Relaxed structures from a DFT study of these cases:
- solid Ga(C4H11N)H3 (C4H11N has SMILES CC(C)(C)N); molecular crystal, 4 formula units per primitive cell
- gaseous Ga(C4H11N)H3 (C4H11N has SMILES CC(C)(C)N); 4 formula units per primitive cell

They can include metastable forms, forms that only their symmetry keeps from distorting, and reference structures, such as a clean host or a free molecule. Many lattices were held, and may come from another functional.

The crystal (Ga(C4H11N)H3), relaxed in rev-vdW-DF2 with the lattice free:
{"group": "Pnma", "cell": {"a": 16.339, "b": 7.802, "c": 5.851}, "sites": [["C", "4c", 0.0517, 0.25, 0.5486], ["C", "4c", 0.1048, 0.25, 0.3329], ["C", "8d", 0.0887, 0.0886, 0.1921], ["Ga", "4c", 0.2144, 0.75, 0.6532], ["H", "4c", 0.0136, 0.75, 0.4996], ["H", "4c", 0.2419, 0.25, 0.9128], ["H", "8d", 0.0237, 0.0853, 0.1426], ["H", "8d", 0.0637, 0.1353, 0.653], ["H", "8d", 0.102, 0.5278, 0.2923], ["H", "8d", 0.1261, 0.0861, 0.0357], ["H", "8d", 0.1674, 0.5783, 0.7123], ["H", "8d", 0.2036, 0.1448, 0.5065], ["N", "4c", 0.1938, 0.25, 0.4028]]}

A free molecule (4 C, 1 Ga, 14 H and 1 N atoms), relaxed in rev-vdW-DF2:
20
pbc="F F F"
H -0.984 -2.027 -0.965
H 0.187 -0.93 -1.75
H -1.527 -0.451 -1.588
H 0.551 -2.105 1.13
H 1.691 -1.006 0.303
H 1.035 -0.58 1.91
H -1.418 0.072 2.15
H -2.474 0.126 0.708
H -1.927 -1.438 1.358
H 0.18 1.533 0.943
H -0.79 1.583 -0.38
H 2.285 0.289 -1.663
H 2.493 2.438 -0.064
H 0.9 2.518 -2.238
C -0.693 -0.974 -1.093
C 0.797 -1.05 0.941
C -1.623 -0.397 1.174
C -0.385 -0.35 0.269
N 0.004 1.084 0.037
Ga 1.699 1.666 -1.183

A free molecule (4 C, 1 Ga, 14 H and 1 N atoms), relaxed in rev-vdW-DF2:
20
pbc="F F F"
H -1.352 0.368 1.461
H 0.054 -0.069 2.474
H -0.877 -1.344 1.654
H 2.195 -0.977 1.354
H 1.225 -2.219 0.526
H 2.262 -1.111 -0.419
H 1.582 1.344 -0.7
H 0.129 1.958 0.132
H 1.575 1.498 1.074
H -0.799 -1.437 -0.779
H 0.257 -0.577 -1.691
H -2.804 -0.37 -2.28
H -1.094 1.692 -2.563
H -2.512 1.424 -0.295
C -0.496 -0.314 1.553
C 1.595 -1.183 0.455
C 0.958 1.239 0.202
C 0.432 -0.19 0.344
N -0.376 -0.509 -0.885
Ga -1.954 0.778 -1.615
